Relaxed structures: C2/m Al2O3(100) on Pbam PbZrO3(001)

4 cells of Al2O3(100) on 1 of PbZrO3(001), with [001] along [100]; the film is strained by +4.8% and +1.7% in the plane and −3.6% along its normal. The learned potential PET-MAD placed the film on the substrate, for up to three pairs of terminations. DFT then relaxed up to 6 Å on each side of the interface, with the rest of the substrate held and the rest of the film rigid, and the same atoms of each slab alone.

The strained slab of C2/m Al2O3(100) alone (64 Al and 96 O atoms), relaxed in r2SCAN+rVV10:
160
Lattice="5.8805 0 0 0 11.8044 0 0 0 33.6" pbc="T T F"
O 1.266 1.478 6.702
O 4.635 1.478 6.686
O 1.266 4.429 6.702
O 4.635 4.43 6.686
O 1.266 7.38 6.702
O 4.635 7.381 6.685
O 1.266 10.331 6.701
O 4.635 10.331 6.685
Al 0.007 0.002 6.936
Al 0.006 2.954 6.935
Al 0.007 5.905 6.935
Al 0.007 8.856 6.936
Al 2.954 1.478 7.417
Al 2.954 4.429 7.417
Al 2.954 7.38 7.417
Al 2.954 10.331 7.417
O 2.966 0.002 8.402
O 2.966 2.954 8.402
O 2.966 5.904 8.402
O 2.966 8.856 8.402
O 5.87 0.003 8.743
O 5.87 2.954 8.743
O 5.87 5.905 8.743
O 5.87 8.856 8.743
Al 0.026 1.479 9.687
Al 0.025 4.43 9.687
Al 0.026 7.381 9.687
Al 0.026 10.332 9.687
Al 2.872 0.003 10.262
Al 2.872 2.954 10.262
Al 2.872 5.905 10.262
Al 2.872 8.856 10.262
O 1.667 1.479 10.372
O 4.252 1.477 10.439
O 1.667 4.43 10.372
O 4.251 4.428 10.439
O 1.667 7.381 10.372
O 4.252 7.378 10.439
O 1.667 10.332 10.371
O 4.251 10.33 10.439
O 3.038 0.005 12.17
O 3.038 2.956 12.17
O 3.038 5.907 12.17
O 3.038 8.858 12.17
Al 4.434 1.471 12.326
O 5.653 2.946 12.257
Al 4.434 4.422 12.326
O 5.653 5.897 12.257
Al 4.434 7.373 12.326
O 5.653 8.848 12.257
Al 4.434 10.324 12.326
O 5.653 11.8 12.257
Al 1.407 2.945 12.985
Al 1.407 5.896 12.985
Al 1.407 8.847 12.985
Al 1.407 11.798 12.985
O 1.463 1.47 13.943
O 1.463 4.421 13.943
O 1.463 7.372 13.943
O 1.463 10.323 13.943
O 4.329 1.48 14.161
O 4.329 4.431 14.161
O 4.329 7.382 14.161
O 4.329 10.333 14.161
Al 4.383 0.005 15.119
Al 4.383 2.956 15.119
Al 4.383 5.907 15.119
Al 4.383 8.858 15.119
O 0.139 0.001 15.846
Al 1.357 1.476 15.778
O 0.139 2.952 15.846
Al 1.357 4.427 15.778
O 0.139 5.903 15.846
Al 1.357 7.378 15.778
O 0.139 8.854 15.846
Al 1.357 10.329 15.778
O 2.753 2.947 15.935
O 2.753 5.898 15.935
O 2.753 8.849 15.935
O 2.753 11.8 15.935
O 1.544 1.481 17.666
O 1.544 4.432 17.666
O 1.544 7.383 17.666
O 1.544 10.334 17.666
O 4.159 1.471 17.753
Al 2.94 2.946 17.823
O 4.159 4.422 17.753
Al 2.94 5.897 17.823
O 4.159 7.373 17.753
Al 2.94 8.848 17.823
O 4.159 10.324 17.753
Al 2.94 11.799 17.823
Al 5.794 1.469 18.482
Al 5.794 4.42 18.482
Al 5.794 7.371 18.482
Al 5.794 10.322 18.482
O 5.849 2.945 19.439
O 5.849 5.896 19.439
O 5.849 8.847 19.439
O 5.849 11.798 19.439
O 2.835 0.004 19.658
O 2.835 2.955 19.658
O 2.835 5.906 19.658
O 2.835 8.857 19.658
Al 2.889 1.48 20.616
Al 2.889 4.431 20.616
Al 2.889 7.382 20.616
Al 2.889 10.334 20.616
Al 5.744 0 21.275
O 4.525 1.477 21.343
Al 5.744 2.952 21.275
O 4.525 4.428 21.343
Al 5.744 5.903 21.275
O 4.525 7.379 21.343
Al 5.744 8.854 21.275
O 4.525 10.33 21.343
O 1.259 1.471 21.431
O 1.259 4.422 21.431
O 1.259 7.373 21.431
O 1.259 10.325 21.431
O 0.041 -0.001 23.157
O 2.629 2.947 23.222
O 0.041 2.95 23.157
O 0.041 5.901 23.157
O 2.629 5.898 23.222
O 2.629 8.849 23.222
O 0.041 8.852 23.157
O 2.629 11.8 23.222
Al 1.425 1.471 23.341
Al 1.425 4.423 23.341
Al 1.425 7.374 23.341
Al 1.425 10.325 23.341
Al 4.268 2.948 23.914
Al 4.268 5.899 23.914
Al 4.268 8.85 23.914
Al 4.268 11.801 23.914
O 4.302 1.472 24.856
O 4.302 4.423 24.856
O 4.302 7.375 24.856
O 4.302 10.326 24.856
O 1.33 1.47 25.203
O 1.33 4.421 25.203
O 1.33 7.373 25.203
O 1.33 10.324 25.203
Al 1.342 2.946 26.187
Al 1.342 5.897 26.187
Al 1.342 8.848 26.187
Al 1.342 11.799 26.187
Al 4.29 1.472 26.665
Al 4.29 4.423 26.665
Al 4.29 7.374 26.665
Al 4.29 10.325 26.665
O 3.032 2.946 26.906
O 5.539 2.946 26.918
O 3.032 5.897 26.906
O 5.539 5.897 26.918
O 3.032 8.848 26.906
O 5.539 8.848 26.918
O 3.032 11.799 26.906
O 5.539 11.799 26.918

The interface (64 Al, 168 O, 24 Pb and 24 Zr atoms), relaxed in r2SCAN+rVV10:
280
Lattice="5.8805 0 0 0 11.8044 0 0 0 60.48" pbc="T T F"
Pb 1.123 1.361 7.729
Pb 4.069 4.543 7.737
Pb 1.805 7.257 7.744
Pb 4.75 10.448 7.743
O 4.814 0.945 7.867
O 1.878 4.953 7.868
O 3.997 6.843 7.87
O 1.06 10.867 7.869
O 0.334 2.697 9.549
O 3.272 3.201 9.548
O 2.614 8.608 9.549
O 5.556 9.095 9.544
Zr 4.384 1.483 9.834
Zr 1.443 4.419 9.835
Zr 4.435 7.383 9.833
Zr 1.496 10.324 9.834
O 5.875 5.896 9.902
O 2.944 11.802 9.905
O 2.935 5.903 10.372
O 5.878 11.8 10.374
Pb 1.174 1.439 11.909
O 4.551 1.85 11.897
O 1.608 4.05 11.897
Pb 4.113 4.468 11.909
Pb 1.763 7.347 11.911
O 4.275 7.749 11.896
O 1.337 9.956 11.897
Pb 4.701 10.369 11.911
O 0 0 13.561
O 2.94 5.902 13.561
O 2.94 0 13.768
O 0 5.902 13.768
Zr 4.36 1.469 13.948
Zr 1.42 4.433 13.948
Zr 4.46 7.371 13.948
Zr 1.52 10.335 13.948
O 0.182 2.816 14.213
O 3.122 3.086 14.213
O 2.759 8.718 14.213
O 5.699 8.989 14.213
O 4.705 1.11 15.999
Pb 1.231 1.52 15.999
Pb 4.172 4.382 15.999
O 1.764 4.792 15.999
O 4.116 7.013 15.999
Pb 1.709 7.422 15.999
Pb 4.649 10.284 15.999
O 1.176 10.694 15.999
O 0.182 2.816 17.785
O 3.122 3.086 17.785
O 2.759 8.718 17.785
O 5.699 8.989 17.785
Zr 4.36 1.469 18.051
Zr 1.42 4.433 18.051
Zr 4.46 7.371 18.051
Zr 1.52 10.335 18.051
O 2.94 0 18.231
O 0 5.902 18.231
O 0 0 18.438
O 2.94 5.902 18.438
Pb 1.189 1.45 20.096
O 4.562 1.858 20.096
O 1.622 4.045 20.096
Pb 4.129 4.452 20.096
Pb 1.752 7.352 20.096
O 4.259 7.76 20.096
O 1.319 9.947 20.096
Pb 4.692 10.354 20.096
O 0 0 21.754
O 2.94 5.902 21.754
O 2.94 0 21.961
O 0 5.902 21.961
Zr 4.36 1.469 22.141
Zr 1.42 4.433 22.141
Zr 4.46 7.371 22.141
Zr 1.52 10.335 22.141
O 0.182 2.816 22.406
O 3.122 3.086 22.406
O 2.759 8.718 22.406
O 5.699 8.989 22.406
O 4.705 1.11 24.192
Pb 1.231 1.52 24.192
Pb 4.172 4.382 24.192
O 1.764 4.792 24.192
O 4.116 7.013 24.192
Pb 1.709 7.422 24.192
Pb 4.649 10.284 24.192
O 1.176 10.694 24.192
O 5.779 8.881 25.888
O 0.297 2.736 26.019
O 2.824 8.784 26.048
Zr 4.372 1.379 26.238
O 3.204 3.16 26.214
Zr 1.413 4.527 26.241
O 5.659 5.718 26.27
Zr 4.401 7.408 26.258
Zr 1.447 10.325 26.261
O 2.835 0.085 26.4
O 5.85 11.781 26.523
O 2.836 5.967 26.675
Pb 1.25 1.574 28.043
Pb 4.292 4.459 28.08
O 4.752 1.763 28.287
O 1.145 4.154 28.285
O 4.724 7.545 28.321
O 1.223 10.069 28.335
Pb 1.466 7.498 28.651
Pb 4.579 10.23 28.805
O 2.876 5.909 29.994
O 3.048 11.773 30.073
O 2.945 2.983 30.25
O 2.951 8.823 30.174
Zr 4.351 1.589 30.275
Zr 1.469 4.351 30.273
Zr 4.358 7.259 30.313
Zr 1.589 10.425 30.321
O 5.875 8.853 30.62
O 0 11.772 30.601
O 0.011 2.931 30.741
O 0.017 5.904 30.665
O 4.444 1.438 32.461
O 1.441 4.435 32.481
O 4.444 7.367 32.46
O 1.446 10.312 32.461
Al 5.838 0.005 32.588
O 1.207 1.443 32.634
Al 0.008 2.941 32.621
O 4.68 4.427 32.628
Al 0.035 5.877 32.613
O 1.22 7.372 32.614
Al 0 8.844 32.569
O 4.663 10.316 32.587
Al 2.827 1.455 33.346
Al 3.064 4.416 33.341
Al 3.063 10.312 33.348
Al 2.831 7.369 33.352
O 2.961 2.935 34.277
O 2.962 5.893 34.286
O 2.963 8.842 34.288
O 2.961 11.785 34.287
O 5.867 2.937 34.484
O 5.874 5.893 34.483
O 5.862 8.844 34.459
O 5.852 11.787 34.47
Al 0.015 1.456 35.437
Al 0.011 4.416 35.443
Al 0.015 7.374 35.433
Al 0.009 10.313 35.431
Al 2.858 2.938 36.116
Al 2.857 5.889 36.119
Al 2.857 8.842 36.122
Al 2.857 11.788 36.12
O 1.646 1.46 36.182
O 1.64 4.413 36.194
O 1.644 7.369 36.185
O 1.635 10.315 36.193
O 4.259 1.46 36.264
O 4.253 4.412 36.26
O 4.261 7.366 36.264
O 4.253 10.311 36.261
O 3.04 2.94 38.002
O 3.04 5.891 38.002
O 3.04 8.843 38.002
O 3.04 11.794 38.002
O 5.655 2.93 38.09
O 5.655 5.882 38.09
O 5.655 8.833 38.09
O 5.655 11.784 38.09
Al 4.436 1.455 38.159
Al 4.436 4.406 38.159
Al 4.436 7.357 38.159
Al 4.436 10.308 38.159
Al 1.409 2.929 38.818
Al 1.409 5.88 38.818
Al 1.409 8.831 38.818
Al 1.409 11.782 38.818
O 1.465 1.454 39.776
O 1.465 4.405 39.776
O 1.465 7.356 39.776
O 1.465 10.307 39.776
O 4.331 1.464 39.994
O 4.331 4.415 39.994
O 4.331 7.366 39.994
O 4.331 10.317 39.994
Al 4.385 2.94 40.952
Al 4.385 5.891 40.952
Al 4.385 8.842 40.952
Al 4.385 11.793 40.952
Al 1.359 1.46 41.611
Al 1.359 4.411 41.611
Al 1.359 7.363 41.611
Al 1.359 10.314 41.611
O 0.141 2.937 41.679
O 0.141 5.888 41.679
O 0.141 8.839 41.679
O 0.141 11.79 41.679
O 2.756 2.931 41.768
O 2.756 5.882 41.768
O 2.756 8.833 41.768
O 2.756 11.784 41.768
O 1.546 1.465 43.499
O 1.546 4.416 43.499
O 1.546 7.367 43.499
O 1.546 10.318 43.499
O 4.161 1.455 43.586
O 4.161 4.406 43.586
O 4.161 7.357 43.586
O 4.161 10.308 43.586
Al 2.942 2.93 43.656
Al 2.942 5.881 43.656
Al 2.942 8.833 43.656
Al 2.942 11.784 43.656
Al 5.796 1.453 44.315
Al 5.796 4.404 44.315
Al 5.796 7.356 44.315
Al 5.796 10.307 44.315
O 5.852 2.929 45.272
O 5.852 5.881 45.272
O 5.852 8.832 45.272
O 5.852 11.783 45.272
O 2.837 2.939 45.491
O 2.837 5.891 45.491
O 2.837 8.842 45.491
O 2.837 11.793 45.491
Al 2.891 1.464 46.449
Al 2.891 4.416 46.449
Al 2.891 7.367 46.449
Al 2.891 10.318 46.449
Al 5.746 2.936 47.108
Al 5.746 5.887 47.108
Al 5.746 8.838 47.108
Al 5.746 11.789 47.108
O 4.528 1.461 47.176
O 4.528 4.412 47.176
O 4.528 7.363 47.176
O 4.528 10.314 47.176
O 1.262 1.456 47.264
O 1.262 4.407 47.264
O 1.262 7.358 47.264
O 1.262 10.309 47.264
O 0.043 2.934 48.99
O 0.043 5.886 48.99
O 0.043 8.837 48.99
O 0.043 11.788 48.99
O 2.632 2.931 49.055
O 2.632 5.882 49.055
O 2.632 8.833 49.055
O 2.632 11.784 49.055
Al 1.427 1.456 49.174
Al 1.427 4.407 49.174
Al 1.427 7.358 49.174
Al 1.427 10.309 49.174
Al 4.271 2.932 49.747
Al 4.271 5.883 49.747
Al 4.271 8.834 49.747
Al 4.271 11.785 49.747
O 4.305 1.457 50.689
O 4.305 4.408 50.689
O 4.305 7.359 50.689
O 4.305 10.31 50.689
O 1.333 1.455 51.036
O 1.333 4.406 51.036
O 1.333 7.357 51.036
O 1.333 10.308 51.036
Al 1.345 2.93 52.02
Al 1.345 5.881 52.02
Al 1.345 8.832 52.02
Al 1.345 11.784 52.02
Al 4.292 1.456 52.498
Al 4.292 4.407 52.498
Al 4.292 7.359 52.498
Al 4.292 10.31 52.498
O 3.035 2.93 52.739
O 3.035 5.881 52.739
O 3.035 8.832 52.739
O 3.035 11.783 52.739
O 5.541 2.93 52.75
O 5.541 5.881 52.75
O 5.541 8.832 52.75
O 5.541 11.784 52.75

The interface (64 Al, 168 O, 24 Pb and 24 Zr atoms), relaxed in r2SCAN+rVV10:
280
Lattice="5.8805 0 0 0 11.8044 0 0 0 60.48" pbc="T T F"
O 0.055 2.835 7.633
O 2.994 3.064 7.635
O 2.888 8.742 7.631
O 5.832 8.959 7.621
O 2.938 0.002 7.908
Zr 4.312 1.585 7.935
Zr 1.372 4.317 7.937
O 5.872 5.895 7.913
Zr 4.505 7.492 7.935
Zr 1.564 10.216 7.938
O 2.937 5.903 8.218
O 0.001 11.802 8.218
Pb 1.255 1.322 9.733
Pb 4.201 4.589 9.73
Pb 1.68 7.224 9.742
Pb 4.617 10.495 9.749
O 4.401 1.775 9.874
O 1.453 4.12 9.876
O 4.426 7.681 9.875
O 1.484 10.019 9.877
O 0.002 0 11.472
O 2.937 5.905 11.469
O 5.878 5.901 11.811
O 2.945 11.802 11.808
Zr 4.368 1.481 11.951
Zr 1.427 4.426 11.95
Zr 4.452 7.381 11.95
Zr 1.513 10.328 11.951
O 0.182 2.816 12.208
O 3.122 3.086 12.208
O 2.759 8.718 12.208
O 5.699 8.989 12.208
O 4.705 1.11 13.994
Pb 1.231 1.52 13.994
Pb 4.172 4.382 13.994
O 1.764 4.792 13.994
O 4.116 7.013 13.994
Pb 1.709 7.422 13.994
Pb 4.649 10.284 13.994
O 1.176 10.694 13.994
O 0.182 2.816 15.78
O 3.122 3.086 15.78
O 2.759 8.718 15.78
O 5.699 8.989 15.78
Zr 4.36 1.469 16.045
Zr 1.42 4.433 16.045
Zr 4.46 7.371 16.045
Zr 1.52 10.335 16.045
O 2.94 0 16.225
O 0 5.902 16.225
O 0 0 16.432
O 2.94 5.902 16.432
Pb 1.189 1.45 18.09
O 4.562 1.858 18.09
O 1.622 4.045 18.09
Pb 4.129 4.452 18.09
Pb 1.752 7.352 18.09
O 4.259 7.76 18.09
O 1.319 9.947 18.09
Pb 4.692 10.354 18.09
O 0 0 19.748
O 2.94 5.902 19.748
O 2.94 0 19.955
O 0 5.902 19.955
Zr 4.36 1.469 20.135
Zr 1.42 4.433 20.135
Zr 4.46 7.371 20.135
Zr 1.52 10.335 20.135
O 0.182 2.816 20.401
O 3.122 3.086 20.401
O 2.759 8.718 20.401
O 5.699 8.989 20.401
O 4.705 1.11 22.187
Pb 1.231 1.52 22.187
Pb 4.172 4.382 22.187
O 1.764 4.792 22.187
O 4.116 7.013 22.187
Pb 1.709 7.422 22.187
Pb 4.649 10.284 22.187
O 1.176 10.694 22.187
O 0.182 2.816 23.973
O 3.122 3.086 23.973
O 2.759 8.718 23.973
O 5.699 8.989 23.973
Zr 4.36 1.469 24.238
Zr 1.42 4.433 24.238
Zr 4.46 7.371 24.238
Zr 1.52 10.335 24.238
O 2.94 0 24.418
O 0 5.902 24.418
O 0 0 24.625
O 2.94 5.902 24.625
Pb 4.102 4.472 26.207
Pb 1.142 1.434 26.251
O 4.539 1.806 26.304
O 1.657 4.105 26.279
Pb 1.759 7.432 26.304
O 4.241 7.695 26.321
O 1.346 9.936 26.276
Pb 4.722 10.329 26.326
O 0.13 0.091 27.964
O 3.208 5.664 28.095
O 0.18 6.094 28.223
O 3.192 11.547 28.243
Zr 1.345 4.393 28.329
Zr 4.321 1.482 28.369
Zr 4.48 7.385 28.409
Zr 1.571 10.291 28.366
O 5.603 9.088 28.458
O 0.024 2.873 28.617
O 2.894 2.863 28.586
O 2.612 8.486 28.551
Pb 3.981 4.569 30.133
O 1.774 4.891 30.235
Pb 4.742 10.481 30.216
O 1.103 10.79 30.235
Pb 1.091 1.398 30.343
Pb 1.732 7.22 30.383
O 4.65 1.058 30.497
O 4.151 7.01 30.522
Al 4.397 1.14 32.613
O 5.744 2.644 32.607
O 3.163 2.658 32.594
O 5.671 5.552 32.632
Al 4.365 7.051 32.59
O 3.031 8.558 32.616
O 5.608 8.568 32.625
O 3.099 11.459 32.629
O 3.13 5.543 32.65
O 5.637 11.448 32.682
Al 4.463 4.087 32.929
Al 4.295 9.98 32.956
Al 1.515 2.636 33.406
Al 1.454 5.556 33.38
Al 1.384 8.539 33.411
Al 1.439 11.46 33.384
O 1.482 1.145 34.342
O 1.439 7.043 34.34
O 1.48 4.099 34.373
O 1.444 10.004 34.377
O 4.372 1.162 34.573
O 4.357 7.06 34.568
O 4.387 4.09 34.693
O 4.338 9.996 34.715
Al 4.407 2.591 35.596
Al 4.397 5.612 35.567
Al 4.388 8.485 35.596
Al 4.396 11.52 35.578
Al 1.374 1.147 36.204
Al 1.359 4.102 36.215
Al 1.365 7.048 36.204
Al 1.351 10.003 36.218
O 0.163 2.614 36.305
O 0.15 5.584 36.298
O 0.149 8.517 36.302
O 0.151 11.49 36.299
O 2.756 2.614 36.372
O 2.752 5.583 36.367
O 2.741 8.509 36.374
O 2.749 11.491 36.372
O 1.536 1.151 38.107
O 1.536 4.102 38.107
O 1.536 7.053 38.107
O 1.536 10.004 38.107
O 4.151 1.141 38.194
O 4.151 4.092 38.194
O 4.151 7.043 38.194
O 4.151 9.995 38.194
Al 2.932 2.617 38.263
Al 2.932 5.568 38.263
Al 2.932 8.519 38.263
Al 2.932 11.47 38.263
Al 5.786 1.14 38.922
Al 5.786 4.091 38.922
Al 5.786 7.042 38.922
Al 5.786 9.993 38.922
O 5.842 2.616 39.88
O 5.842 5.567 39.88
O 5.842 8.518 39.88
O 5.842 11.469 39.88
O 2.827 2.626 40.098
O 2.827 5.577 40.098
O 2.827 8.528 40.098
O 2.827 11.479 40.098
Al 2.881 1.151 41.056
Al 2.881 4.102 41.056
Al 2.881 7.053 41.056
Al 2.881 10.004 41.056
Al 5.736 2.622 41.715
Al 5.736 5.573 41.715
Al 5.736 8.524 41.715
Al 5.736 11.475 41.715
O 4.518 1.147 41.783
O 4.518 4.098 41.783
O 4.518 7.049 41.783
O 4.518 10.001 41.783
O 1.251 1.142 41.872
O 1.251 4.093 41.872
O 1.251 7.044 41.872
O 1.251 9.995 41.872
O 0.042 2.627 43.603
O 0.042 5.578 43.603
O 0.042 8.529 43.603
O 0.042 11.48 43.603
O 2.657 2.617 43.691
O 2.657 5.568 43.691
O 2.657 8.519 43.691
O 2.657 11.47 43.691
Al 1.438 1.141 43.76
Al 1.438 4.092 43.76
Al 1.438 7.043 43.76
Al 1.438 9.994 43.76
Al 4.292 2.615 44.419
Al 4.292 5.566 44.419
Al 4.292 8.517 44.419
Al 4.292 11.468 44.419
O 4.348 1.14 45.377
O 4.348 4.091 45.377
O 4.348 7.042 45.377
O 4.348 9.993 45.377
O 1.333 1.15 45.595
O 1.333 4.101 45.595
O 1.333 7.052 45.595
O 1.333 10.003 45.595
Al 1.387 2.626 46.553
Al 1.387 5.577 46.553
Al 1.387 8.528 46.553
Al 1.387 11.48 46.553
Al 4.242 1.147 47.212
Al 4.242 4.098 47.212
Al 4.242 7.049 47.212
Al 4.242 10 47.212
O 3.024 2.623 47.28
O 3.024 5.574 47.28
O 3.024 8.525 47.28
O 3.024 11.476 47.28
O 5.638 2.617 47.369
O 5.638 5.568 47.369
O 5.638 8.52 47.369
O 5.638 11.471 47.369
O 4.42 1.145 49.094
O 4.42 4.096 49.094
O 4.42 7.047 49.094
O 4.42 9.998 49.094
O 1.127 1.142 49.159
O 1.127 4.093 49.159
O 1.127 7.044 49.159
O 1.127 9.995 49.159
Al 5.803 2.618 49.279
Al 5.803 5.569 49.279
Al 5.803 8.52 49.279
Al 5.803 11.471 49.279
Al 2.767 1.143 49.851
Al 2.767 4.094 49.851
Al 2.767 7.045 49.851
Al 2.767 9.996 49.851
O 2.8 2.618 50.793
O 2.8 5.569 50.793
O 2.8 8.521 50.793
O 2.8 11.472 50.793
O 5.709 2.616 51.14
O 5.709 5.567 51.14
O 5.709 8.519 51.14
O 5.709 11.47 51.14
Al 5.721 1.141 52.124
Al 5.721 4.092 52.124
Al 5.721 7.043 52.124
Al 5.721 9.994 52.124
Al 2.788 2.618 52.602
Al 2.788 5.569 52.602
Al 2.788 8.52 52.602
Al 2.788 11.471 52.602
O 1.53 1.141 52.843
O 1.53 4.092 52.843
O 1.53 7.043 52.843
O 1.53 9.994 52.843
O 4.037 1.141 52.855
O 4.037 4.092 52.855
O 4.037 7.043 52.855
O 4.037 9.994 52.855
